Relaxed structures from a DFT study of these cases:
- the reaction MoO2Cl2 → MoOCl* + O* + Cl* (in which further bonds part too) on bare Ru(0001)
- the reaction MoO2Cl2 → MoO2Cl* + Cl* on bare Ru(0001)
- MoO2Cl2 adsorbed on bare Ru(0001)

They can include metastable forms and reference structures, such as a clean host or a free molecule. Learned potentials proposed many of the starting structures, and made any amorphous part.

A slab (Cl2MoO2Ru64), relaxed in r2SCAN+rVV10 with the first 32 atoms held:
69
Lattice="10.788 0 0 -5.394 9.3427 0 0 0 25" pbc="T T F"
Ru 0 1.557 6
Ru 2.697 1.557 6
Ru 5.394 1.557 6
Ru 8.091 1.557 6
Ru -1.348 3.893 6
Ru 1.348 3.893 6
Ru 4.045 3.893 6
Ru 6.743 3.893 6
Ru -2.697 6.228 6
Ru 0 6.228 6
Ru 2.697 6.228 6
Ru 5.394 6.228 6
Ru -4.045 8.564 6
Ru -1.348 8.564 6
Ru 1.348 8.564 6
Ru 4.045 8.564 6
Ru 1.348 0.779 8.126
Ru 4.045 0.779 8.126
Ru 6.743 0.779 8.126
Ru 9.44 0.779 8.126
Ru 0 3.114 8.126
Ru 2.697 3.114 8.126
Ru 5.394 3.114 8.126
Ru 8.091 3.114 8.126
Ru -1.348 5.45 8.126
Ru 1.348 5.45 8.126
Ru 4.045 5.45 8.126
Ru 6.743 5.45 8.126
Ru -2.697 7.786 8.126
Ru 0 7.786 8.126
Ru 2.697 7.786 8.126
Ru 5.394 7.786 8.126
Ru 8.088 1.544 10.238
Ru -1.328 3.908 10.207
Ru 4.03 3.893 10.25
Ru 6.717 3.908 10.206
Ru -0.001 1.553 10.277
Ru 2.695 1.555 10.262
Ru 5.39 1.553 10.278
Ru 1.36 3.893 10.25
Ru -2.7 6.234 10.273
Ru -0.011 6.232 10.265
Ru 2.694 6.235 10.272
Ru 5.399 6.234 10.264
Ru -4.049 8.565 10.253
Ru -1.35 8.564 10.253
Ru 1.35 8.58 10.267
Ru 4.04 8.58 10.266
Ru 8.087 3.162 12.211
Ru 1.377 0.767 12.303
Ru 4.011 0.767 12.304
Ru 0.023 3.14 12.322
Ru 2.694 3.11 12.293
Ru 5.365 3.14 12.32
Ru -1.353 5.421 12.325
Ru 6.742 5.421 12.325
Ru 1.376 5.472 12.291
Ru 4.012 5.471 12.289
Ru 2.694 7.74 12.305
Ru -2.699 7.809 12.307
Ru -0.007 7.769 12.299
Ru 5.394 7.768 12.299
Ru 6.649 0.736 12.396
Ru 9.53 0.735 12.396
Mo 8.099 1.856 14.305
O 9.529 0.786 14.45
O 6.657 0.805 14.453
Cl -0.968 3.954 14.489
Cl 6.363 3.965 14.478

A slab (Cl2MoO2Ru64), relaxed in r2SCAN+rVV10 with the first 32 atoms held:
69
Lattice="10.788 0 0 -5.394 9.3427 0 0 0 25" pbc="T T F"
Ru 0 1.557 6
Ru 2.697 1.557 6
Ru 5.394 1.557 6
Ru 8.091 1.557 6
Ru -1.348 3.893 6
Ru 1.348 3.893 6
Ru 4.045 3.893 6
Ru 6.743 3.893 6
Ru -2.697 6.228 6
Ru 0 6.228 6
Ru 2.697 6.228 6
Ru 5.394 6.228 6
Ru -4.045 8.564 6
Ru -1.348 8.564 6
Ru 1.348 8.564 6
Ru 4.045 8.564 6
Ru 1.348 0.779 8.126
Ru 4.045 0.779 8.126
Ru 6.743 0.779 8.126
Ru 9.44 0.779 8.126
Ru 0 3.114 8.126
Ru 2.697 3.114 8.126
Ru 5.394 3.114 8.126
Ru 8.091 3.114 8.126
Ru -1.348 5.45 8.126
Ru 1.348 5.45 8.126
Ru 4.045 5.45 8.126
Ru 6.743 5.45 8.126
Ru -2.697 7.786 8.126
Ru 0 7.786 8.126
Ru 2.697 7.786 8.126
Ru 5.394 7.786 8.126
Ru 2.699 1.558 10.228
Ru -0.008 6.235 10.247
Ru 5.386 6.218 10.247
Ru -4.045 8.57 10.23
Ru 0.002 1.553 10.257
Ru 5.389 1.557 10.264
Ru 8.096 1.559 10.262
Ru -1.351 3.893 10.257
Ru 1.345 3.894 10.258
Ru 4.051 3.9 10.252
Ru 6.743 3.885 10.258
Ru -2.693 6.23 10.259
Ru 2.693 6.235 10.263
Ru -1.349 8.573 10.254
Ru 1.344 8.562 10.255
Ru 4.035 8.572 10.269
Ru 1.385 0.788 12.336
Ru 4.033 0.791 12.303
Ru 6.712 0.788 12.298
Ru 2.728 3.131 12.293
Ru 5.388 3.096 12.298
Ru 8.052 3.128 12.296
Ru 4.003 5.435 12.293
Ru 6.745 5.447 12.311
Ru -1.339 5.463 12.292
Ru 1.359 5.474 12.295
Ru -2.712 7.8 12.321
Ru 0.004 7.795 12.302
Ru 2.667 7.768 12.299
Ru 5.398 7.756 12.299
Ru 9.37 0.74 12.362
Ru 0 3.204 12.353
Cl 6.739 6.952 14.239
O 9.457 0.702 14.434
Mo 0.28 1.452 14.449
O 0.045 3.217 14.416
Cl 1.691 0.764 16.084

A slab (Cl2MoO2Ru64), relaxed in r2SCAN+rVV10 with the first 32 atoms held:
69
Lattice="10.788 0 0 -5.394 9.3427 0 0 0 25" pbc="T T F"
Ru 0 1.557 6
Ru 2.697 1.557 6
Ru 5.394 1.557 6
Ru 8.091 1.557 6
Ru -1.348 3.893 6
Ru 1.348 3.893 6
Ru 4.045 3.893 6
Ru 6.743 3.893 6
Ru -2.697 6.228 6
Ru 0 6.228 6
Ru 2.697 6.228 6
Ru 5.394 6.228 6
Ru -4.045 8.564 6
Ru -1.348 8.564 6
Ru 1.348 8.564 6
Ru 4.045 8.564 6
Ru 1.348 0.779 8.126
Ru 4.045 0.779 8.126
Ru 6.743 0.779 8.126
Ru 9.44 0.779 8.126
Ru 0 3.114 8.126
Ru 2.697 3.114 8.126
Ru 5.394 3.114 8.126
Ru 8.091 3.114 8.126
Ru -1.348 5.45 8.126
Ru 1.348 5.45 8.126
Ru 4.045 5.45 8.126
Ru 6.743 5.45 8.126
Ru -2.697 7.786 8.126
Ru 0 7.786 8.126
Ru 2.697 7.786 8.126
Ru 5.394 7.786 8.126
Ru 5.396 1.549 10.218
Ru 0 1.561 10.247
Ru -2.684 6.239 10.242
Ru 2.688 6.24 10.215
Ru 2.699 1.565 10.262
Ru 8.09 1.56 10.253
Ru -1.348 3.897 10.26
Ru 1.353 3.894 10.262
Ru 4.038 3.892 10.279
Ru 6.741 3.906 10.255
Ru -0.001 6.229 10.261
Ru 5.399 6.226 10.256
Ru -4.046 8.566 10.26
Ru -1.352 8.569 10.26
Ru 1.347 8.567 10.281
Ru 4.044 8.566 10.253
Ru 1.346 0.788 12.298
Ru 4.023 0.772 12.297
Ru 6.731 0.776 12.301
Ru 9.464 0.797 12.29
Ru 0.003 3.113 12.298
Ru 2.67 3.102 12.322
Ru 8.109 3.096 12.314
Ru 1.329 5.438 12.297
Ru -1.313 5.465 12.297
Ru 6.807 5.492 12.337
Ru -2.669 7.814 12.295
Ru -0.023 7.777 12.301
Ru 2.685 7.783 12.299
Ru 5.384 7.817 12.315
Ru 5.36 3.11 12.364
Ru 4.019 5.428 12.36
Cl 6.742 2.454 14.375
O 6.795 5.472 14.378
Cl 4.155 6.941 14.39
Mo 5.21 4.578 14.512
O 4.352 4.058 15.882

A slab (Cl2MoO2Ru64), relaxed in r2SCAN+rVV10 with the first 32 atoms held:
69
Lattice="10.788 0 0 -5.394 9.3427 0 0 0 25" pbc="T T F"
Ru 0 1.557 6
Ru 2.697 1.557 6
Ru 5.394 1.557 6
Ru 8.091 1.557 6
Ru -1.348 3.893 6
Ru 1.348 3.893 6
Ru 4.045 3.893 6
Ru 6.743 3.893 6
Ru -2.697 6.228 6
Ru 0 6.228 6
Ru 2.697 6.228 6
Ru 5.394 6.228 6
Ru -4.045 8.564 6
Ru -1.348 8.564 6
Ru 1.348 8.564 6
Ru 4.045 8.564 6
Ru 1.348 0.779 8.126
Ru 4.045 0.779 8.126
Ru 6.743 0.779 8.126
Ru 9.44 0.779 8.126
Ru 0 3.114 8.126
Ru 2.697 3.114 8.126
Ru 5.394 3.114 8.126
Ru 8.091 3.114 8.126
Ru -1.348 5.45 8.126
Ru 1.348 5.45 8.126
Ru 4.045 5.45 8.126
Ru 6.743 5.45 8.126
Ru -2.697 7.786 8.126
Ru 0 7.786 8.126
Ru 2.697 7.786 8.126
Ru 5.394 7.786 8.126
Ru 8.086 1.551 10.247
Ru 1.343 3.879 10.224
Ru 4.04 3.895 10.235
Ru -0.003 6.235 10.249
Ru -1.358 8.572 10.246
Ru 4.05 8.576 10.243
Ru -0.009 1.557 10.257
Ru 2.691 1.558 10.259
Ru 5.402 1.555 10.254
Ru -1.349 3.899 10.261
Ru 6.743 3.89 10.255
Ru -2.7 6.23 10.253
Ru 2.7 6.236 10.255
Ru 5.388 6.233 10.252
Ru -4.051 8.561 10.269
Ru 1.345 8.565 10.27
Ru 1.335 0.77 12.297
Ru 4.03 0.768 12.283
Ru 6.745 0.808 12.293
Ru 9.448 0.804 12.296
Ru -0.013 3.114 12.297
Ru 2.689 3.121 12.323
Ru 5.4 3.105 12.326
Ru 8.094 3.105 12.297
Ru -1.375 5.419 12.306
Ru 1.323 5.429 12.328
Ru 4.051 5.423 12.315
Ru 6.771 5.475 12.287
Ru -2.726 7.799 12.292
Ru -0.062 7.811 12.338
Ru 5.414 7.801 12.294
Ru 2.736 7.815 12.353
Cl 4.077 3.857 14.247
O -0.231 7.558 14.388
Mo 1.137 6.409 14.554
Cl 3.043 7.756 14.833
O 0.902 5.171 15.68

A slab (Cl2MoO2Ru64), relaxed in r2SCAN+rVV10 with the first 32 atoms held:
69
Lattice="10.788 0 0 -5.394 9.3427 0 0 0 25" pbc="T T F"
Ru 0 1.557 6
Ru 2.697 1.557 6
Ru 5.394 1.557 6
Ru 8.091 1.557 6
Ru -1.348 3.893 6
Ru 1.348 3.893 6
Ru 4.045 3.893 6
Ru 6.743 3.893 6
Ru -2.697 6.228 6
Ru 0 6.228 6
Ru 2.697 6.228 6
Ru 5.394 6.228 6
Ru -4.045 8.564 6
Ru -1.348 8.564 6
Ru 1.348 8.564 6
Ru 4.045 8.564 6
Ru 1.348 0.779 8.126
Ru 4.045 0.779 8.126
Ru 6.743 0.779 8.126
Ru 9.44 0.779 8.126
Ru 0 3.114 8.126
Ru 2.697 3.114 8.126
Ru 5.394 3.114 8.126
Ru 8.091 3.114 8.126
Ru -1.348 5.45 8.126
Ru 1.348 5.45 8.126
Ru 4.045 5.45 8.126
Ru 6.743 5.45 8.126
Ru -2.697 7.786 8.126
Ru 0 7.786 8.126
Ru 2.697 7.786 8.126
Ru 5.394 7.786 8.126
Ru 2.693 1.554 10.247
Ru 4.043 3.893 10.238
Ru 0.009 6.232 10.205
Ru 5.392 6.228 10.236
Ru 1.35 8.577 10.249
Ru -0.003 1.559 10.26
Ru 5.384 1.556 10.26
Ru 8.085 1.557 10.258
Ru -1.359 3.91 10.263
Ru 1.347 3.893 10.251
Ru 6.746 3.887 10.258
Ru -2.694 6.222 10.277
Ru 2.7 6.218 10.259
Ru -4.046 8.558 10.264
Ru -1.35 8.563 10.273
Ru 4.047 8.567 10.261
Ru 1.328 0.809 12.293
Ru 4.045 0.802 12.295
Ru 6.733 0.79 12.295
Ru 9.436 0.78 12.3
Ru -0.008 3.086 12.295
Ru 2.691 3.101 12.292
Ru 5.37 3.08 12.293
Ru 8.09 3.088 12.315
Ru 1.344 5.437 12.305
Ru 4.019 5.462 12.285
Ru 0.022 7.804 12.303
Ru 2.724 7.804 12.284
Ru 5.346 7.805 12.293
Ru -1.339 5.432 12.413
Ru 6.637 5.385 12.352
Ru -2.714 7.854 12.37
O 6.235 5.469 14.347
Cl 0.155 6.277 14.261
Mo -2.772 5.663 14.544
Cl -2.675 8.02 14.846
O -2.177 4.457 15.567

A slab (Cl2MoO2Ru64), relaxed in r2SCAN+rVV10 with the first 32 atoms held:
69
Lattice="10.788 0 0 -5.394 9.3427 0 0 0 25" pbc="T T F"
Ru 0 1.557 6
Ru 2.697 1.557 6
Ru 5.394 1.557 6
Ru 8.091 1.557 6
Ru -1.348 3.893 6
Ru 1.348 3.893 6
Ru 4.045 3.893 6
Ru 6.743 3.893 6
Ru -2.697 6.228 6
Ru 0 6.228 6
Ru 2.697 6.228 6
Ru 5.394 6.228 6
Ru -4.045 8.564 6
Ru -1.348 8.564 6
Ru 1.348 8.564 6
Ru 4.045 8.564 6
Ru 1.348 0.779 8.126
Ru 4.045 0.779 8.126
Ru 6.743 0.779 8.126
Ru 9.44 0.779 8.126
Ru 0 3.114 8.126
Ru 2.697 3.114 8.126
Ru 5.394 3.114 8.126
Ru 8.091 3.114 8.126
Ru -1.348 5.45 8.126
Ru 1.348 5.45 8.126
Ru 4.045 5.45 8.126
Ru 6.743 5.45 8.126
Ru -2.697 7.786 8.126
Ru 0 7.786 8.126
Ru 2.697 7.786 8.126
Ru 5.394 7.786 8.126
Ru 1.34 3.892 10.243
Ru -0.003 6.232 10.238
Ru 5.4 6.218 10.245
Ru 4.039 8.559 10.211
Ru -0.012 1.558 10.267
Ru 2.687 1.557 10.264
Ru 5.394 1.558 10.26
Ru 8.107 1.559 10.265
Ru -1.357 3.895 10.261
Ru 4.044 3.892 10.26
Ru 6.74 3.897 10.254
Ru -2.698 6.238 10.258
Ru 2.684 6.233 10.258
Ru -4.044 8.569 10.273
Ru -1.353 8.571 10.251
Ru 1.346 8.567 10.251
Ru 4.07 0.781 12.297
Ru 6.72 0.802 12.299
Ru 2.736 3.146 12.29
Ru 5.397 3.116 12.299
Ru 8.057 3.133 12.31
Ru 4.041 5.417 12.282
Ru 6.752 5.449 12.292
Ru -1.376 5.491 12.296
Ru 1.366 5.466 12.284
Ru -2.683 7.777 12.297
Ru -0.012 7.795 12.294
Ru 2.685 7.798 12.308
Ru 5.399 7.752 12.299
Ru 1.409 0.753 12.37
Ru 9.396 0.774 12.423
Ru -0.01 3.244 12.365
Cl 4.06 8.356 14.256
O 0.358 3.489 14.353
O 1.295 0.811 14.456
Mo -0.189 1.782 14.454
Cl 9.053 1.817 16.136

A slab (Cl2MoO2Ru64), relaxed in r2SCAN+rVV10 with the first 32 atoms held:
69
Lattice="10.788 0 0 -5.394 9.3427 0 0 0 25" pbc="T T F"
Ru 0 1.557 6
Ru 2.697 1.557 6
Ru 5.394 1.557 6
Ru 8.091 1.557 6
Ru -1.348 3.893 6
Ru 1.348 3.893 6
Ru 4.045 3.893 6
Ru 6.743 3.893 6
Ru -2.697 6.228 6
Ru 0 6.228 6
Ru 2.697 6.228 6
Ru 5.394 6.228 6
Ru -4.045 8.564 6
Ru -1.348 8.564 6
Ru 1.348 8.564 6
Ru 4.045 8.564 6
Ru 1.348 0.779 8.126
Ru 4.045 0.779 8.126
Ru 6.743 0.779 8.126
Ru 9.44 0.779 8.126
Ru 0 3.114 8.126
Ru 2.697 3.114 8.126
Ru 5.394 3.114 8.126
Ru 8.091 3.114 8.126
Ru -1.348 5.45 8.126
Ru 1.348 5.45 8.126
Ru 4.045 5.45 8.126
Ru 6.743 5.45 8.126
Ru -2.697 7.786 8.126
Ru 0 7.786 8.126
Ru 2.697 7.786 8.126
Ru 5.394 7.786 8.126
Ru 2.689 1.566 10.236
Ru -0.004 6.224 10.25
Ru 5.389 6.225 10.248
Ru -4.045 8.561 10.229
Ru -1.361 8.566 10.246
Ru 1.349 8.564 10.244
Ru 0.006 1.554 10.258
Ru 5.392 1.564 10.254
Ru 8.099 1.562 10.263
Ru -1.351 3.896 10.266
Ru 1.347 3.899 10.269
Ru 4.051 3.898 10.252
Ru 6.742 3.891 10.259
Ru -2.694 6.233 10.261
Ru 2.688 6.234 10.261
Ru 4.039 8.568 10.261
Ru 1.381 0.755 12.337
Ru 4.027 0.78 12.314
Ru 6.715 0.787 12.306
Ru 2.721 3.142 12.292
Ru 5.396 3.153 12.298
Ru 8.05 3.155 12.297
Ru -1.377 5.467 12.297
Ru 1.369 5.463 12.296
Ru 4.038 5.457 12.296
Ru 6.744 5.454 12.299
Ru 2.713 7.75 12.297
Ru -2.741 7.784 12.302
Ru -0.012 7.794 12.315
Ru 5.396 7.753 12.291
Ru 9.377 0.736 12.352
Ru 0.004 3.203 12.359
Cl 5.387 0.007 14.23
O 9.416 0.703 14.415
Mo 0.264 1.408 14.443
O 0.087 3.179 14.428
Cl 1.638 0.606 16.06
